Relaxed structures from a DFT study of Ga on Si's site at the 90° Shockley partial in Si (Fd-3m)

They can include metastable forms and reference structures, such as a clean host or a free molecule. Learned potentials proposed many of the starting structures, and made any amorphous part.

The defect in the dipole's cell (GaSi575, charge +1), relaxed in r2SCAN:
576
Lattice="18.8602 -18.9094 0.0129 21.0645 18.9094 -0.0214 0 0 15.3992" pbc="T T T"
Si 19.636 -16.15 0.018
Si 21.828 -15.351 0.02
Si 15.064 -13.001 0.014
Si 21.733 -12.993 0.014
Si 17.287 -12.206 0.016
Si 23.92 -12.165 0.012
Si 10.548 -9.869 0.016
Si 17.257 -9.838 0.012
Si 23.892 -9.823 0.009
Si 19.483 -9.054 0.012
Si 19.516 -6.691 0.012
Si 26.115 -6.708 0
Si 8.261 -5.885 0.009
Si 15.067 -5.898 0.006
Si 21.744 -5.902 0.009
Si 28.324 -5.945 0.02
Si 28.372 -3.607 0.028
Si 15.166 -3.53 0.006
Si 21.852 -3.541 0.01
Si 3.682 -2.758 0.019
Si 17.439 -2.757 0.006
Si 24.086 -2.753 0.001
Si 17.739 -0.406 0.014
Si 1.083 0.396 0.028
Si 19.977 0.397 -0.004
Si 20.262 2.748 0.006
Si 34.003 2.694 0.013
Si 7.34 2.791 0.002
Si 13.746 2.895 0.017
Si 29.338 3.421 0.037
Si 22.512 3.541 0.006
Si 36.217 3.54 0.001
Si 15.955 3.606 0.008
Si 29.362 5.821 0.02
Si 16.018 5.943 0.009
Si 22.62 5.902 0.004
Si 31.608 6.637 0
Si 18.229 6.711 0.003
Si 24.865 6.675 0.006
Si 24.895 9.044 0.002
Si 11.643 9.068 -0.01
Si 18.249 9.059 0.004
Si 13.852 9.83 0.023
Si 20.458 9.849 -0.002
Si 27.13 9.827 0.013
Si 20.422 12.207 -0.005
Si 27.105 12.203 0
Si 16.02 12.953 -0.014
Si 22.634 12.993 -0.006
Si 22.534 15.354 -0.008
Si 18.102 16.137 -0.013
Si 30.561 -2.859 0.121
Si 3.348 -0.399 0.08
Si 7.63 0.427 0.073
Si 13.823 12.166 0.053
Si 13.349 0.613 0.263
Ga 31.115 -0.572 0.656
Si 11.135 0.617 1.256
Si 33.356 -0.573 1.715
Si 11.719 -3.426 1.807
Si 10.578 2.868 1.762
Si 16.316 -16.146 1.94
Si 18.521 -15.347 1.943
Si 18.417 -12.988 1.938
Si 25.023 -12.957 1.924
Si 13.891 -12.259 1.937
Si 20.627 -12.2 1.937
Si 13.89 -9.865 1.93
Si 20.593 -9.841 1.934
Si 27.187 -9.814 1.908
Si 16.128 -9.065 1.939
Si 29.408 -9.088 1.927
Si 9.43 -9.044 1.942
Si 22.802 -9.043 1.935
Si 29.402 -6.765 1.931
Si 16.164 -6.687 1.941
Si 22.83 -6.691 1.934
Si 9.435 -6.639 1.93
Si 18.409 -5.908 1.938
Si 25.045 -5.909 1.926
Si 11.686 -5.826 1.87
Si 25.138 -3.555 1.93
Si 4.833 -3.536 1.948
Si 18.516 -3.543 1.941
Si 33.751 -2.864 1.935
Si 20.766 -2.753 1.931
Si 14.055 -2.702 1.909
Si 21.047 -0.399 1.914
Si 27.616 -0.423 1.897
Si 23.319 0.387 1.865
Si 37.706 0.403 1.912
Si 23.624 2.738 1.919
Si 4.075 2.761 1.935
Si 16.968 2.756 1.937
Si 32.725 3.374 1.932
Si 19.194 3.545 1.933
Si 25.918 3.485 1.914
Si 6.229 3.608 1.906
Si 12.713 3.73 1.921
Si 32.717 5.792 1.922
Si 19.299 5.902 1.929
Si 25.99 5.864 1.92
Si 12.735 6.039 1.931
Si 14.952 6.739 1.934
Si 21.524 6.696 1.927
Si 8.345 6.77 1.865
Si 28.267 9.027 1.936
Si 14.954 9.069 1.944
Si 21.557 9.057 1.925
Si 23.783 9.844 1.924
Si 17.155 9.85 1.927
Si 17.114 12.196 1.924
Si 23.757 12.21 1.922
Si 19.311 12.989 1.921
Si 25.981 13.006 1.925
Si 19.205 15.342 1.913
Si 21.397 16.143 1.915
Si 21.079 18.502 1.923
Si 31.597 -5.989 2.014
Si 27.353 -2.784 1.952
Si 7.059 -2.708 1.956
Si 14.528 -0.372 2.01
Si 4.479 0.413 2
Si 16.746 0.4 1.962
Si 30.375 2.643 2.035
Si 28.251 6.626 1.958
Si 31.562 -3.655 2.056
Si 6.791 -0.341 2.107
Si 29.793 0.346 2.381
Si 11.234 -0.342 3.462
Si 34.292 0.345 3.692
Si 9.47 3.683 3.697
Si 26.09 -9.066 3.84
Si 12.774 -9.034 3.846
Si 26.092 -6.736 3.85
Si 12.791 -6.633 3.825
Si 24.068 -2.761 3.85
Si 10.658 -2.649 3.754
Si 24.285 -0.405 3.83
Si 36.586 -0.412 3.801
Si 1.101 0.404 3.846
Si 26.501 0.364 3.783
Si 33.987 2.705 3.831
Si 13.687 2.784 3.828
Si 22.524 3.538 3.843
Si 36.209 3.535 3.837
Si 22.631 5.903 3.846
Si 9.45 6.009 3.767
Si 24.877 6.681 3.841
Si 18.239 9.041 3.849
Si 24.912 9.058 3.844
Si 20.448 9.837 3.85
Si 20.414 12.196 3.846
Si 27.148 12.251 3.845
Si 22.623 12.984 3.844
Si 22.517 15.342 3.84
Si 18.105 16.146 3.838
Si 19.643 -16.146 3.868
Si 21.833 -15.344 3.87
Si 15.062 -13.009 3.858
Si 21.731 -12.991 3.863
Si 17.285 -12.213 3.861
Si 23.926 -12.194 3.858
Si 10.546 -9.873 3.863
Si 17.259 -9.847 3.859
Si 23.889 -9.848 3.856
Si 19.484 -9.061 3.858
Si 19.517 -6.7 3.858
Si 28.309 -6.031 3.852
Si 15.051 -5.871 3.864
Si 21.74 -5.906 3.857
Si 8.323 -5.806 3.863
Si 28.327 -3.721 3.862
Si 34.809 -3.614 3.875
Si 15.125 -3.493 3.87
Si 21.844 -3.549 3.854
Si 8.311 -3.39 3.854
Si 3.657 -2.767 3.863
Si 17.418 -2.744 3.867
Si 3.333 -0.406 3.869
Si 17.722 -0.393 3.922
Si 13.43 0.425 3.903
Si 19.992 0.395 3.872
Si 20.273 2.748 3.854
Si 26.985 2.694 3.876
Si 7.295 2.892 3.857
Si 15.903 3.553 3.857
Si 29.352 5.826 3.917
Si 15.995 5.907 3.858
Si 31.605 6.632 3.853
Si 18.21 6.688 3.851
Si 11.644 6.773 3.853
Si 11.638 9.095 3.858
Si 13.857 9.819 3.875
Si 27.151 9.858 3.852
Si 13.838 12.145 3.9
Si 16.023 12.955 3.863
Si 30.462 -2.852 4.008
Si 29.318 3.427 3.975
Si 7.703 0.602 4.122
Si 29.883 -0.608 4.56
Si 9.907 0.606 5.123
Si 27.672 -0.613 5.54
Si 10.448 2.85 5.629
Si 11.709 -3.435 5.739
Si 33.419 -0.427 5.71
Si 37.713 0.397 5.713
Si 8.357 6.75 5.716
Si 21.111 18.51 5.749
Si 16.298 -16.154 5.786
Si 18.508 -15.358 5.792
Si 18.409 -12.997 5.789
Si 25.022 -12.944 5.797
Si 13.936 -12.208 5.783
Si 20.619 -12.209 5.789
Si 20.584 -9.851 5.786
Si 13.911 -9.832 5.77
Si 27.193 -9.825 5.761
Si 22.792 -9.061 5.78
Si 29.401 -9.062 5.793
Si 9.428 -9.049 5.788
Si 16.146 -9.049 5.782
Si 16.177 -6.681 5.779
Si 22.812 -6.713 5.783
Si 29.396 -6.738 5.799
Si 9.433 -6.648 5.785
Si 31.603 -5.995 5.835
Si 18.42 -5.907 5.782
Si 25.023 -5.944 5.776
Si 11.679 -5.833 5.763
Si 4.818 -3.551 5.78
Si 25.081 -3.609 5.78
Si 18.528 -3.546 5.781
Si 27.289 -2.898 5.77
Si 20.776 -2.752 5.781
Si 33.704 -2.792 5.779
Si 7.029 -2.709 5.77
Si 14.016 -2.696 5.819
Si 21.056 -0.401 5.792
Si 4.319 0.407 5.821
Si 16.587 0.406 5.846
Si 23.291 0.403 5.776
Si 16.955 2.749 5.784
Si 4.078 2.772 5.783
Si 23.598 2.753 5.78
Si 19.19 3.538 5.776
Si 25.871 3.525 5.777
Si 32.856 3.507 5.785
Si 6.237 3.629 5.801
Si 12.66 3.584 5.755
Si 12.704 5.93 5.763
Si 19.297 5.899 5.776
Si 25.971 5.893 5.778
Si 32.78 5.88 5.775
Si 14.918 6.696 5.783
Si 21.525 6.686 5.772
Si 28.225 6.668 5.809
Si 14.938 9.037 5.796
Si 21.557 9.049 5.772
Si 28.257 9.052 5.786
Si 17.148 9.815 5.776
Si 23.783 9.832 5.77
Si 17.122 12.157 5.772
Si 23.753 12.199 5.766
Si 19.309 12.986 5.77
Si 25.974 12.993 5.768
Si 19.212 15.344 5.763
Si 21.405 16.145 5.766
Si 31.572 -3.669 5.881
Si 6.527 -0.375 5.882
Si 14.265 -0.335 5.947
Si 30.629 2.681 5.883
Si 31.234 0.373 6.179
Si 9.813 -0.374 7.31
Si 26.753 0.334 7.543
Si 10.409 -2.682 7.597
Si 24.438 -0.407 7.643
Si 34.515 0.368 7.602
Si 9.466 3.675 7.588
Si 9.441 5.999 7.642
Si 19.641 -16.149 7.718
Si 21.831 -15.349 7.72
Si 15.067 -12.997 7.714
Si 21.736 -12.99 7.714
Si 17.289 -12.204 7.716
Si 23.923 -12.161 7.712
Si 10.547 -9.866 7.716
Si 17.258 -9.837 7.712
Si 23.897 -9.818 7.709
Si 12.782 -9.053 7.697
Si 19.484 -9.053 7.711
Si 26.106 -9.036 7.686
Si 12.812 -6.668 7.675
Si 19.516 -6.69 7.712
Si 26.126 -6.696 7.7
Si 8.261 -5.885 7.709
Si 15.066 -5.897 7.706
Si 21.743 -5.902 7.709
Si 28.34 -5.929 7.72
Si 28.382 -3.583 7.728
Si 34.803 -3.63 7.682
Si 8.185 -3.511 7.698
Si 15.165 -3.53 7.705
Si 21.848 -3.541 7.71
Si 3.682 -2.759 7.72
Si 17.438 -2.757 7.706
Si 24.081 -2.753 7.702
Si 17.736 -0.406 7.715
Si 36.726 -0.41 7.662
Si 1.094 0.398 7.73
Si 19.973 0.398 7.698
Si 20.259 2.748 7.706
Si 27.019 2.694 7.665
Si 34.011 2.703 7.713
Si 7.34 2.79 7.702
Si 13.746 2.894 7.716
Si 29.329 3.432 7.74
Si 22.508 3.542 7.705
Si 36.223 3.546 7.703
Si 15.955 3.604 7.707
Si 29.358 5.83 7.718
Si 16.018 5.941 7.708
Si 22.618 5.903 7.703
Si 31.606 6.643 7.698
Si 11.647 6.741 7.683
Si 18.229 6.709 7.703
Si 24.862 6.677 7.705
Si 24.894 9.045 7.701
Si 11.643 9.065 7.689
Si 18.251 9.056 7.704
Si 13.851 9.827 7.72
Si 20.459 9.847 7.697
Si 27.127 9.831 7.712
Si 13.825 12.162 7.749
Si 20.424 12.204 7.694
Si 27.104 12.206 7.699
Si 16.022 12.942 7.686
Si 22.635 12.992 7.693
Si 22.536 15.352 7.692
Si 18.105 16.134 7.686
Si 30.597 -2.849 7.845
Si 3.354 -0.399 7.781
Si 7.629 0.427 7.772
Si 13.349 0.612 7.963
Si 31.142 -0.605 8.361
Si 11.135 0.616 8.955
Si 33.346 -0.604 9.369
Si 11.719 -3.425 9.507
Si 10.578 2.867 9.461
Si 16.321 -16.146 9.64
Si 18.525 -15.347 9.643
Si 18.419 -12.988 9.638
Si 25.023 -12.959 9.623
Si 13.892 -12.256 9.637
Si 20.628 -12.199 9.636
Si 13.89 -9.863 9.629
Si 20.594 -9.841 9.633
Si 27.186 -9.818 9.607
Si 16.129 -9.064 9.638
Si 29.406 -9.093 9.625
Si 9.43 -9.042 9.642
Si 22.803 -9.042 9.634
Si 29.399 -6.773 9.63
Si 16.163 -6.686 9.641
Si 22.832 -6.69 9.632
Si 9.435 -6.638 9.63
Si 18.409 -5.908 9.638
Si 25.047 -5.908 9.625
Si 11.686 -5.825 9.57
Si 25.137 -3.555 9.627
Si 4.834 -3.536 9.649
Si 18.514 -3.542 9.642
Si 33.749 -2.896 9.627
Si 20.764 -2.752 9.632
Si 14.055 -2.701 9.61
Si 21.042 -0.399 9.617
Si 27.601 -0.427 9.577
Si 23.311 0.39 9.569
Si 37.718 0.403 9.609
Si 23.619 2.74 9.618
Si 4.077 2.76 9.634
Si 16.968 2.756 9.637
Si 32.728 3.383 9.629
Si 19.194 3.545 9.634
Si 25.912 3.49 9.614
Si 6.229 3.607 9.605
Si 12.713 3.729 9.621
Si 32.717 5.799 9.619
Si 19.299 5.901 9.629
Si 25.987 5.868 9.62
Si 12.736 6.038 9.63
Si 14.952 6.737 9.633
Si 21.523 6.695 9.628
Si 8.343 6.768 9.563
Si 28.265 9.032 9.634
Si 14.955 9.066 9.64
Si 21.558 9.057 9.626
Si 17.156 9.847 9.627
Si 23.783 9.843 9.625
Si 17.117 12.193 9.625
Si 23.757 12.209 9.622
Si 19.313 12.988 9.619
Si 25.981 13.006 9.626
Si 19.208 15.34 9.613
Si 21.398 16.142 9.614
Si 21.087 18.502 9.621
Si 31.595 -6.009 9.712
Si 27.353 -2.785 9.654
Si 7.059 -2.708 9.656
Si 14.528 -0.372 9.711
Si 4.482 0.413 9.701
Si 16.745 0.401 9.664
Si 30.377 2.646 9.723
Si 28.247 6.635 9.654
Si 31.571 -3.684 9.779
Si 6.793 -0.342 9.807
Si 29.796 0.337 10.005
Si 11.234 -0.341 11.162
Si 34.271 0.338 11.376
Si 9.47 3.682 11.397
Si 26.09 -9.067 11.538
Si 12.774 -9.033 11.546
Si 26.092 -6.738 11.549
Si 12.791 -6.633 11.525
Si 24.071 -2.759 11.548
Si 10.658 -2.649 11.455
Si 24.297 -0.403 11.526
Si 36.577 -0.414 11.479
Si 1.104 0.404 11.545
Si 26.517 0.366 11.481
Si 33.984 2.702 11.526
Si 13.687 2.784 11.528
Si 22.525 3.538 11.546
Si 36.208 3.531 11.533
Si 22.631 5.904 11.547
Si 9.45 6.008 11.466
Si 24.877 6.682 11.543
Si 18.239 9.04 11.549
Si 24.912 9.059 11.544
Si 20.414 12.196 11.546
Si 27.148 12.25 11.546
Si 22.624 12.983 11.544
Si 22.517 15.341 11.539
Si 18.106 16.145 11.535
Si 19.646 -16.146 11.568
Si 21.835 -15.344 11.569
Si 15.061 -13.011 11.557
Si 21.731 -12.991 11.562
Si 17.285 -12.215 11.56
Si 23.926 -12.194 11.557
Si 10.546 -9.873 11.562
Si 17.259 -9.848 11.558
Si 23.888 -9.849 11.555
Si 19.484 -9.061 11.558
Si 19.518 -6.699 11.557
Si 28.308 -6.034 11.551
Si 15.051 -5.871 11.564
Si 21.741 -5.905 11.555
Si 8.323 -5.806 11.564
Si 28.33 -3.725 11.561
Si 34.808 -3.607 11.584
Si 15.126 -3.493 11.571
Si 21.846 -3.548 11.552
Si 8.311 -3.391 11.555
Si 3.658 -2.768 11.564
Si 17.418 -2.743 11.568
Si 3.336 -0.407 11.57
Si 17.722 -0.392 11.625
Si 13.429 0.426 11.603
Si 19.993 0.395 11.576
Si 20.274 2.748 11.556
Si 26.985 2.699 11.573
Si 7.296 2.892 11.557
Si 15.903 3.554 11.558
Si 29.351 5.83 11.606
Si 15.995 5.908 11.559
Si 31.605 6.633 11.553
Si 18.21 6.688 11.552
Si 11.644 6.773 11.551
Si 11.638 9.094 11.557
Si 13.86 9.812 11.572
Si 20.448 9.837 11.55
Si 27.151 9.858 11.554
Si 13.841 12.136 11.599
Si 16.021 12.958 11.559
Si 30.469 -2.867 11.714
Si 29.317 3.436 11.664
Si 7.704 0.602 11.822
Si 29.918 -0.608 12.204
Si 9.907 0.607 12.824
Si 27.707 -0.617 13.224
Si 10.448 2.851 13.329
Si 11.709 -3.436 13.439
Si 33.409 -0.417 13.399
Si 37.7 0.394 13.402
Si 8.357 6.749 13.415
Si 21.103 18.509 13.442
Si 16.295 -16.156 13.484
Si 18.507 -15.36 13.49
Si 18.407 -12.998 13.489
Si 25.021 -12.944 13.496
Si 13.936 -12.21 13.482
Si 20.618 -12.21 13.488
Si 20.583 -9.852 13.486
Si 13.911 -9.832 13.47
Si 27.192 -9.826 13.459
Si 9.429 -9.051 13.489
Si 16.146 -9.05 13.481
Si 22.791 -9.061 13.479
Si 29.401 -9.063 13.492
Si 16.177 -6.681 13.478
Si 22.813 -6.713 13.481
Si 29.394 -6.739 13.499
Si 9.434 -6.649 13.485
Si 31.606 -6.006 13.529
Si 18.421 -5.907 13.481
Si 25.023 -5.944 13.474
Si 11.68 -5.834 13.463
Si 4.818 -3.552 13.48
Si 25.086 -3.607 13.476
Si 18.53 -3.546 13.481
Si 27.295 -2.899 13.469
Si 20.779 -2.752 13.48
Si 33.69 -2.784 13.481
Si 7.029 -2.709 13.471
Si 14.016 -2.696 13.519
Si 21.066 -0.401 13.492
Si 4.32 0.407 13.521
Si 16.587 0.407 13.547
Si 23.306 0.4 13.476
Si 4.078 2.772 13.483
Si 16.956 2.75 13.485
Si 23.603 2.752 13.48
Si 19.191 3.538 13.477
Si 25.877 3.523 13.48
Si 32.853 3.501 13.482
Si 6.238 3.629 13.501
Si 12.66 3.585 13.455
Si 12.704 5.932 13.463
Si 19.298 5.899 13.476
Si 25.974 5.891 13.478
Si 32.78 5.877 13.474
Si 14.918 6.697 13.484
Si 21.525 6.687 13.473
Si 28.229 6.661 13.509
Si 14.938 9.038 13.497
Si 21.557 9.05 13.472
Si 28.258 9.047 13.486
Si 17.147 9.819 13.475
Si 23.783 9.832 13.471
Si 17.118 12.163 13.472
Si 23.753 12.199 13.467
Si 19.308 12.988 13.469
Si 25.975 12.992 13.469
Si 19.209 15.347 13.464
Si 21.405 16.146 13.465
Si 31.564 -3.686 13.591
Si 6.528 -0.375 13.583
Si 14.265 -0.334 13.648
Si 30.622 2.684 13.558
Si 31.231 0.391 13.831
Si 9.813 -0.373 15.01
Si 26.788 0.327 15.243
Si 10.41 -2.682 15.297
Si 24.461 -0.411 15.342
Si 34.506 0.359 15.311
Si 9.466 3.676 15.288
Si 9.441 6.001 15.342
Si 12.782 -9.055 15.397
Si 26.1 -9.045 15.385
Si 12.812 -6.668 15.375
Si 34.792 -3.619 15.386
Si 8.185 -3.511 15.398
Si 36.719 -0.409 15.357
Si 27.029 2.689 15.366
Si 11.647 6.743 15.383
